Relaxed structures from a DFT study of Se on C's site in SiC (P63mc)

They can include metastable forms and reference structures, such as a clean host or a free molecule. Learned potentials proposed many of the starting structures, and made any amorphous part.

A periodic cell (C47SeSi48), relaxed in r2SCAN:
96
Lattice="0 0 10.0772 9.2335 5.3309 0 0 10.6619 0" pbc="T T T"
Si 1.537 8 -0.001
Si 6.159 10.658 -0.001
Si 7.7 13.332 -0.001
Si 0.001 1.777 1.785
C 1.612 2.706 1.867
C 0 5.324 1.891
C 3.088 5.338 1.885
C 6.163 5.335 1.892
C 1.543 7.986 1.885
C 4.607 8 1.883
C 7.627 8.038 1.865
C 0.003 10.582 1.866
C 3.073 10.665 1.89
C 6.149 10.67 1.884
C 4.628 13.33 1.885
C 7.694 13.316 1.884
Si 3.087 1.791 2.504
Si 1.556 4.442 2.504
Si 4.617 4.442 2.508
Si 0 7.107 2.507
Si 3.079 7.107 2.499
Si 6.144 7.123 2.503
Si 1.531 9.756 2.504
Si 4.617 9.773 2.507
Si 7.676 9.775 2.504
Si 6.156 12.438 2.499
Si 7.702 15.087 2.503
Se 9.231 7.107 4.299
C 4.617 4.442 4.405
C 1.563 4.485 4.415
C 3.078 7.106 4.401
C 6.104 7.107 4.415
C 1.565 9.728 4.416
C 4.616 9.772 4.404
C 7.669 9.818 4.416
C 3.128 12.437 4.415
C 6.155 12.438 4.401
C 9.232 12.438 4.405
C 7.669 15.06 4.415
Si 0.001 5.344 5.039
Si 6.145 5.324 5.039
Si 3.105 5.359 5.042
Si 1.552 7.957 5.041
Si 4.578 8.004 5.041
Si 3.09 10.654 5.039
Si 6.129 10.691 5.041
Si 4.656 13.335 5.041
Si 7.682 13.289 5.041
Si 1.779 2.803 5.135
Si 7.455 8.135 5.136
Si 0.001 10.384 5.136
C 0.001 5.343 6.909
C 3.085 5.335 6.926
C 6.148 5.325 6.909
C 1.541 7.989 6.927
C 4.612 8 6.927
C 3.089 10.655 6.909
C 6.151 10.665 6.927
C 4.624 13.329 6.926
C 7.695 13.319 6.927
C 1.563 2.678 6.954
C 7.671 8.01 6.955
C 0 10.633 6.955
Si 0.001 3.582 7.549
Si 7.672 6.206 7.549
Si 1.565 11.536 7.549
Si 3.108 3.57 7.595
Si 1.543 6.216 7.564
Si 4.621 6.223 7.564
Si 0.002 8.851 7.598
Si 3.076 8.884 7.565
Si 6.129 8.902 7.598
Si 7.694 11.547 7.565
Si 4.617 11.553 7.564
Si 6.162 14.215 7.564
C 0.003 3.599 9.402
C 7.657 6.197 9.4
C 1.579 11.528 9.403
C 3.075 3.55 9.457
C 1.544 6.222 9.454
C 4.616 6.22 9.454
C 0.004 8.889 9.458
C 3.082 8.881 9.455
C 6.162 8.884 9.459
C 4.622 11.551 9.454
C 7.695 11.554 9.455
C 6.157 14.212 9.454
Si 0 0.066 10.059
Si 1.484 2.633 10.06
Si 4.612 2.664 10.076
Si 0.001 5.333 10.067
Si 3.076 5.325 10.076
Si 6.155 5.329 10.067
Si 4.624 7.997 10.075
Si 7.753 7.963 10.058
Si 3.081 10.66 10.066

A periodic cell (C47SeSi48, charge +2), relaxed in HSE06:
96
Lattice="0 0 10.0772 9.2335 5.3309 0 0 10.6619 0" pbc="T T T"
Si 3.087 5.34 0.002
Si 1.544 7.984 0.002
Si 4.606 7.999 0.002
Si 6.149 10.671 0.002
Si 4.63 13.33 0.002
Si 7.692 13.315 0.002
C 1.566 2.68 1.836
C 7.668 8.011 1.836
C 0 10.63 1.836
C 4.622 2.669 1.887
C 0 5.326 1.894
C 3.084 5.332 1.887
C 6.16 5.332 1.894
C 1.538 7.989 1.887
C 4.612 8 1.887
C 3.074 10.664 1.893
C 6.15 10.664 1.887
C 7.696 13.32 1.887
Si -0.001 1.776 2.151
Si 4.619 4.443 2.516
Si 1.547 4.452 2.502
Si -0.001 7.104 2.516
Si 3.077 7.107 2.511
Si 6.141 7.109 2.502
Si 1.543 9.759 2.502
Si 4.613 9.774 2.516
Si 7.685 9.783 2.502
Si 3.091 12.44 2.502
Si 6.155 12.438 2.511
Si 7.689 15.09 2.502
Se 0.001 1.777 4.406
C 4.625 4.447 4.412
C 1.567 4.482 4.41
C 0 7.097 4.412
C 3.078 7.107 4.403
C 6.107 7.111 4.41
C 1.56 9.728 4.41
C 4.608 9.778 4.412
C 7.667 9.813 4.41
C 3.127 12.442 4.41
C 6.156 12.439 4.403
C 7.674 15.06 4.41
Si 0.001 5.336 5.049
Si 6.152 5.328 5.049
Si 3.113 5.365 5.042
Si 1.552 7.949 5.041
Si 4.571 8.008 5.042
Si 3.084 10.659 5.049
Si 6.123 10.696 5.041
Si 4.665 13.339 5.042
Si 7.683 13.28 5.042
Si 1.83 2.832 5.157
Si 7.406 8.163 5.157
Si 0.001 10.328 5.157
C 0.001 5.333 6.925
C 3.087 5.336 6.926
C 6.155 5.329 6.925
C 1.541 7.986 6.926
C 4.609 8 6.926
C 3.081 10.66 6.926
C 6.148 10.668 6.926
C 4.627 13.331 6.926
C 7.695 13.317 6.926
C 1.568 2.681 6.968
C 7.668 8.012 6.968
C 0.001 10.63 6.968
Si 0.002 3.574 7.56
Si 3.121 3.578 7.59
Si 1.547 6.214 7.565
Si 4.62 6.227 7.565
Si 7.678 6.209 7.56
Si 0.002 8.837 7.59
Si 3.072 8.883 7.565
Si 6.117 8.909 7.59
Si 1.559 11.54 7.56
Si 7.691 11.545 7.565
Si 4.617 11.558 7.565
Si 6.165 14.213 7.565
C 0.002 3.555 9.442
C 7.696 6.219 9.443
C 1.542 11.55 9.442
C 3.106 3.569 9.456
C 1.544 6.212 9.455
C 4.624 6.226 9.455
C 0.003 8.855 9.456
C 3.073 8.887 9.455
C 6.132 8.9 9.456
C 7.694 11.543 9.455
C 4.614 11.557 9.455
C 6.166 14.217 9.455
Si 1.567 2.68 10.022
Si 7.67 8.011 10.022
Si 0.001 10.631 10.022
Si 0.001 5.331 10.075
Si 6.156 5.33 10.075
Si 3.079 10.662 10.075

A periodic cell (C47SeSi48), relaxed in HSE06:
96
Lattice="0 0 10.0772 9.2335 5.3309 0 0 10.6619 0" pbc="T T T"
C 1.556 2.675 1.838
C 7.661 8.008 1.838
C 9.227 15.956 1.84
C 4.615 2.665 1.882
C 3.077 5.329 1.882
C 6.149 5.325 1.881
C 1.533 7.987 1.885
C 4.608 7.998 1.883
C 3.071 10.661 1.882
C 6.146 10.66 1.883
C 9.231 10.657 1.882
C 7.692 13.319 1.885
Si 9.224 7.102 2.205
Si 1.539 4.448 2.506
Si 4.612 4.439 2.518
Si 3.073 7.104 2.521
Si 6.137 7.099 2.51
Si 1.542 9.759 2.507
Si 4.606 9.774 2.521
Si 7.685 9.782 2.506
Si 3.083 12.435 2.506
Si 6.149 12.435 2.521
Si 9.229 12.43 2.522
Si 7.679 15.091 2.511
C 4.62 4.442 4.408
C 1.555 4.483 4.405
C 3.075 7.101 4.407
C 6.094 7.09 4.401
C 1.578 9.721 4.399
C 4.598 9.781 4.409
C 7.673 9.837 4.394
C 3.121 12.432 4.404
C 6.145 12.436 4.408
C 9.232 12.423 4.411
C 7.655 15.057 4.406
Se 9.175 7.091 4.469
Si 6.145 5.324 5.042
Si 3.107 5.352 5.043
Si 1.543 7.957 5.049
Si 3.075 10.654 5.043
Si 9.225 10.664 5.043
Si 4.648 13.339 5.043
Si 4.585 8.015 5.056
Si 6.124 10.675 5.052
Si 7.688 13.284 5.052
Si 1.824 2.829 5.154
Si 7.286 8.233 5.203
Si 0.003 10.239 5.185
C 3.077 5.332 6.926
C 6.153 5.328 6.925
C 1.54 7.976 6.931
C 4.592 7.989 6.936
C 3.071 10.655 6.926
C 6.138 10.678 6.934
C 9.224 10.658 6.926
C 4.617 13.326 6.926
C 7.68 13.313 6.932
C 1.56 2.678 6.964
C 7.668 8.002 6.985
C 9.226 15.96 6.979
Si 1.536 0.887 7.548
Si 6.109 8.904 7.549
Si 3.107 3.571 7.565
Si 1.544 6.21 7.561
Si 4.607 6.227 7.556
Si 7.689 6.214 7.562
Si 3.07 8.868 7.559
Si 9.232 8.882 7.55
Si 4.612 11.559 7.563
Si 7.676 11.551 7.559
Si 6.158 14.203 7.556
Si 9.227 14.166 7.559
C 1.535 0.887 9.436
C 3.098 3.565 9.449
C 7.684 6.212 9.447
C 6.129 8.897 9.447
C 9.231 8.883 9.438
C 1.536 6.21 9.453
C 4.617 6.223 9.451
C 3.066 8.887 9.454
C 7.691 11.539 9.453
C 4.606 11.551 9.454
C 6.159 14.211 9.451
C 9.231 14.185 9.451
Si 1.555 2.675 10.023
Si 7.667 8.006 10.022
Si 9.228 15.964 10.024
Si 3.08 5.336 10.072
Si 6.148 5.325 10.069
Si 1.538 7.985 10.075
Si 4.603 7.999 10.072
Si 3.07 10.662 10.069
Si 6.145 10.664 10.073
Si 9.231 10.656 10.069
Si 4.622 13.325 10.072
Si 7.689 13.312 10.074

A periodic cell (C47SeSi48, charge +1, net moment 1 μB), relaxed in HSE06:
96
Lattice="0 0 10.0772 9.2335 5.3309 0 0 10.6619 0" pbc="T T T"
C 1.569 2.675 1.835
C 7.67 8.006 1.834
C 0.003 10.623 1.836
C 0.004 5.323 1.884
C 3.086 5.327 1.882
C 6.16 5.327 1.885
C 1.541 7.986 1.883
C 4.615 7.996 1.882
C 3.079 10.659 1.885
C 6.154 10.66 1.881
C 4.623 13.327 1.881
C 7.699 13.317 1.883
Si 0.002 1.77 2.168
Si 1.548 4.449 2.501
Si 4.621 4.439 2.514
Si 0.003 7.098 2.515
Si 3.08 7.102 2.511
Si 6.143 7.102 2.502
Si 1.55 9.756 2.502
Si 4.617 9.771 2.515
Si 7.69 9.78 2.5
Si 3.094 12.433 2.501
Si 6.157 12.434 2.511
Si 7.689 15.087 2.504
C 4.629 4.443 4.407
C 1.565 4.481 4.405
C 0.004 7.094 4.407
C 3.08 7.098 4.401
C 6.105 7.099 4.403
Se 9.215 7.094 4.436
C 1.576 9.72 4.402
C 4.611 9.775 4.408
C 7.673 9.823 4.399
C 3.131 12.432 4.404
C 6.155 12.437 4.401
C 7.67 15.055 4.406
Si 0.001 5.334 5.042
Si 6.154 5.323 5.043
Si 3.115 5.353 5.041
Si 1.554 7.949 5.043
Si 4.58 8.006 5.044
Si 3.087 10.652 5.043
Si 6.128 10.687 5.042
Si 4.66 13.338 5.04
Si 7.69 13.279 5.044
Si 1.842 2.833 5.158
Si 7.358 8.193 5.173
Si 0.009 10.277 5.17
C 0.001 5.327 6.922
C 3.087 5.332 6.924
C 6.16 5.326 6.922
C 1.546 7.979 6.926
C 4.609 7.992 6.926
C 3.082 10.654 6.923
C 6.15 10.667 6.925
C 4.627 13.325 6.924
C 7.693 13.313 6.926
C 1.568 2.676 6.966
C 7.671 8.006 6.972
C 0.003 10.625 6.973
Si 0.005 3.561 7.553
Si 3.119 3.571 7.575
Si 1.55 6.209 7.56
Si 4.619 6.224 7.557
Si 7.69 6.209 7.558
Si 0.004 8.832 7.575
Si 3.078 8.871 7.558
Si 6.119 8.904 7.572
Si 1.554 11.541 7.552
Si 7.689 11.546 7.558
Si 4.621 11.554 7.56
Si 6.167 14.205 7.558
C 0.006 3.552 9.438
C 4.626 6.221 9.45
C 7.696 6.212 9.441
C 1.547 11.545 9.437
C 3.106 3.563 9.45
C 1.546 6.208 9.451
C 0.007 8.853 9.453
C 3.076 8.883 9.451
C 6.138 8.896 9.452
C 7.698 11.54 9.45
C 4.616 11.552 9.451
C 6.168 14.213 9.45
Si 1.565 2.673 10.02
Si 7.676 8.004 10.019
Si 0.005 10.631 10.022
Si 0.004 5.327 10.068
Si 3.089 5.335 10.072
Si 6.158 5.326 10.069
Si 1.548 7.981 10.073
Si 4.611 7.995 10.072
Si 3.083 10.657 10.069
Si 6.152 10.666 10.072
Si 4.632 13.325 10.072
Si 7.696 13.312 10.073

A periodic cell (C47SeSi48, charge +2), relaxed in DD-RSH-CAM:
96
Lattice="0 0 10.0772 9.2335 5.3309 0 0 10.6619 0" pbc="T T T"
Si 3.087 5.34 0.002
Si 1.544 7.984 0.002
Si 4.606 7.999 0.002
Si 6.149 10.671 0.002
Si 4.63 13.33 0.002
Si 7.692 13.315 0.002
C 1.566 2.681 1.835
C 7.668 8.011 1.835
C 0 10.63 1.835
C 4.622 2.669 1.887
C 0 5.326 1.894
C 3.084 5.332 1.887
C 6.16 5.332 1.894
C 1.538 7.989 1.887
C 4.612 8 1.887
C 3.074 10.664 1.894
C 6.15 10.664 1.887
C 7.696 13.32 1.887
Si -0.001 1.776 2.151
Si 4.618 4.443 2.516
Si 1.547 4.452 2.502
Si -0.001 7.104 2.516
Si 3.077 7.107 2.511
Si 6.141 7.109 2.502
Si 1.543 9.759 2.502
Si 4.613 9.774 2.516
Si 7.685 9.783 2.502
Si 3.091 12.44 2.502
Si 6.155 12.438 2.511
Si 7.689 15.09 2.502
Se 0.001 1.777 4.406
C 4.625 4.447 4.412
C 1.567 4.483 4.41
C 0 7.097 4.412
C 3.078 7.107 4.404
C 6.106 7.111 4.41
C 1.561 9.727 4.41
C 4.608 9.778 4.412
C 7.666 9.814 4.41
C 3.128 12.442 4.41
C 6.156 12.439 4.404
C 7.673 15.059 4.41
Si 0.001 5.336 5.049
Si 6.152 5.328 5.049
Si 3.113 5.365 5.041
Si 1.553 7.949 5.041
Si 4.571 8.008 5.041
Si 3.084 10.659 5.049
Si 6.123 10.696 5.041
Si 4.665 13.339 5.041
Si 7.683 13.28 5.041
Si 1.83 2.833 5.158
Si 7.406 8.163 5.158
Si 0.001 10.327 5.158
C 0.001 5.333 6.926
C 3.087 5.336 6.926
C 6.155 5.329 6.926
C 1.541 7.986 6.926
C 4.609 8 6.926
C 3.081 10.66 6.926
C 6.148 10.668 6.926
C 4.627 13.331 6.926
C 7.695 13.317 6.926
C 1.568 2.681 6.969
C 7.668 8.012 6.969
C 0.001 10.629 6.969
Si 0.002 3.575 7.56
Si 3.122 3.578 7.59
Si 1.547 6.214 7.565
Si 4.62 6.227 7.565
Si 7.678 6.209 7.56
Si 0.002 8.837 7.59
Si 3.072 8.883 7.565
Si 6.117 8.909 7.59
Si 1.559 11.54 7.56
Si 7.691 11.545 7.565
Si 4.617 11.558 7.565
Si 6.165 14.213 7.565
C 0.003 3.555 9.443
C 7.696 6.219 9.443
C 1.542 11.55 9.443
C 3.106 3.569 9.456
C 1.544 6.212 9.456
C 4.624 6.226 9.455
C 0.003 8.855 9.456
C 3.073 8.887 9.455
C 6.132 8.9 9.456
C 7.694 11.543 9.455
C 4.614 11.557 9.455
C 6.166 14.217 9.455
Si 1.567 2.681 10.022
Si 7.669 8.012 10.021
Si 0.001 10.631 10.022
Si 0.001 5.331 10.075
Si 6.156 5.33 10.075
Si 3.079 10.662 10.075

A periodic cell (C47SeSi48), relaxed in DD-RSH-CAM:
96
Lattice="0 0 10.0772 9.2335 5.3309 0 0 10.6619 0" pbc="T T T"
C 1.557 2.676 1.841
C 7.664 8.008 1.837
C 9.228 15.959 1.838
C 4.615 2.665 1.884
C 3.078 5.329 1.884
C 6.151 5.326 1.881
C 1.534 7.986 1.885
C 4.606 7.996 1.884
C 3.068 10.661 1.881
C 6.144 10.661 1.883
C 9.23 10.655 1.881
C 7.689 13.317 1.886
Si 9.225 7.103 2.212
Si 1.538 4.45 2.507
Si 4.614 4.44 2.518
Si 3.072 7.103 2.525
Si 6.137 7.101 2.507
Si 1.54 9.757 2.506
Si 4.605 9.773 2.519
Si 7.683 9.782 2.505
Si 3.083 12.433 2.507
Si 6.147 12.434 2.525
Si 9.228 12.429 2.519
Si 7.68 15.09 2.508
C 4.622 4.444 4.409
C 1.556 4.483 4.407
C 3.073 7.101 4.413
C 6.094 7.09 4.398
C 1.575 9.722 4.399
C 4.596 9.781 4.407
C 7.673 9.835 4.394
C 3.121 12.432 4.406
C 6.144 12.435 4.413
C 9.229 12.422 4.409
C 7.657 15.057 4.403
Se 9.182 7.095 4.465
Si 6.147 5.325 5.042
Si 3.108 5.351 5.044
Si 1.54 7.958 5.046
Si 3.074 10.654 5.043
Si 9.225 10.663 5.042
Si 4.647 13.341 5.044
Si 4.586 8.015 5.055
Si 6.123 10.672 5.05
Si 7.688 13.284 5.05
Si 1.826 2.83 5.16
Si 7.291 8.229 5.201
Si 0.002 10.249 5.181
C 3.078 5.333 6.927
C 6.152 5.327 6.925
C 1.54 7.975 6.929
C 4.589 7.991 6.935
C 3.07 10.657 6.926
C 6.137 10.678 6.932
C 9.225 10.656 6.926
C 4.619 13.326 6.927
C 7.681 13.309 6.93
C 1.558 2.676 6.969
C 7.668 8.001 6.985
C 9.226 15.96 6.978
Si 6.109 8.904 7.545
Si 3.107 3.571 7.563
Si 1.544 6.209 7.561
Si 4.609 6.23 7.556
Si 7.688 6.213 7.561
Si 3.067 8.869 7.559
Si 9.231 8.882 7.555
Si 1.536 11.547 7.552
Si 7.676 11.548 7.558
Si 4.612 11.559 7.563
Si 6.162 14.202 7.556
Si 9.227 14.165 7.555
C 1.536 0.887 9.441
C 3.099 3.566 9.446
C 7.687 6.213 9.447
C 6.128 8.899 9.442
C 9.232 8.884 9.443
C 9.232 14.184 9.446
C 1.538 6.208 9.453
C 4.617 6.223 9.451
C 3.066 8.884 9.454
C 7.689 11.54 9.453
C 4.606 11.553 9.455
C 6.16 14.212 9.451
Si 1.557 2.676 10.025
Si 7.663 8.008 10.021
Si 9.228 15.961 10.023
Si 3.082 5.335 10.074
Si 6.149 5.326 10.068
Si 1.536 7.983 10.074
Si 4.604 7.999 10.072
Si 3.072 10.659 10.068
Si 6.143 10.664 10.072
Si 9.23 10.659 10.068
Si 4.622 13.327 10.074
Si 7.69 13.313 10.074

A periodic cell (C47SeSi48, charge +1, net moment 1 μB), relaxed in DD-RSH-CAM:
96
Lattice="0 0 10.0772 9.2335 5.3309 0 0 10.6619 0" pbc="T T T"
C 1.57 2.676 1.834
C 7.669 8.007 1.833
C 0.003 10.623 1.835
C 0.003 5.323 1.884
C 3.086 5.327 1.882
C 6.16 5.327 1.885
C 1.541 7.986 1.883
C 4.615 7.996 1.882
C 3.079 10.658 1.885
C 6.154 10.66 1.882
C 4.623 13.327 1.881
C 7.699 13.317 1.883
Si 0.001 1.77 2.166
Si 1.547 4.448 2.501
Si 4.621 4.439 2.514
Si 0.002 7.098 2.515
Si 3.08 7.102 2.511
Si 6.144 7.102 2.503
Si 1.549 9.756 2.502
Si 4.617 9.771 2.516
Si 7.689 9.78 2.5
Si 3.094 12.433 2.501
Si 6.156 12.434 2.512
Si 7.689 15.087 2.504
C 4.629 4.443 4.407
C 1.565 4.482 4.405
C 0.004 7.094 4.407
C 3.08 7.097 4.401
C 6.105 7.099 4.403
Se 9.217 7.095 4.436
C 1.576 9.72 4.402
C 4.611 9.774 4.408
C 7.673 9.823 4.399
C 3.131 12.432 4.404
C 6.154 12.438 4.401
C 7.67 15.055 4.406
Si 0.001 5.333 5.042
Si 6.154 5.324 5.043
Si 3.115 5.353 5.041
Si 1.554 7.949 5.043
Si 4.579 8.006 5.044
Si 3.087 10.652 5.043
Si 6.128 10.688 5.042
Si 4.66 13.339 5.041
Si 7.69 13.279 5.044
Si 1.843 2.834 5.159
Si 7.362 8.191 5.172
Si 0.009 10.278 5.17
C 0.001 5.328 6.922
C 3.086 5.332 6.925
C 6.159 5.326 6.923
C 1.546 7.979 6.926
C 4.609 7.992 6.926
C 3.082 10.653 6.923
C 6.15 10.667 6.925
C 4.627 13.324 6.924
C 7.693 13.313 6.926
C 1.567 2.676 6.967
C 7.671 8.006 6.973
C 0.003 10.624 6.973
Si 0.005 3.561 7.552
Si 3.119 3.571 7.574
Si 1.55 6.21 7.56
Si 4.619 6.224 7.557
Si 7.689 6.209 7.557
Si 0.004 8.831 7.575
Si 3.079 8.871 7.558
Si 6.118 8.904 7.573
Si 1.554 11.541 7.551
Si 7.689 11.546 7.558
Si 4.621 11.554 7.56
Si 6.167 14.205 7.558
C 0.006 3.552 9.437
C 4.626 6.221 9.45
C 7.696 6.212 9.441
C 1.547 11.545 9.436
C 3.106 3.564 9.45
C 1.546 6.208 9.452
C 0.007 8.853 9.454
C 3.076 8.883 9.451
C 6.138 8.896 9.452
C 7.698 11.54 9.45
C 4.616 11.552 9.451
C 6.168 14.213 9.45
Si 1.565 2.673 10.019
Si 7.676 8.004 10.019
Si 0.005 10.631 10.021
Si 0.004 5.327 10.068
Si 3.089 5.335 10.072
Si 6.158 5.326 10.069
Si 1.548 7.981 10.073
Si 4.611 7.995 10.072
Si 3.083 10.657 10.069
Si 6.152 10.666 10.072
Si 4.632 13.325 10.071
Si 7.696 13.312 10.073
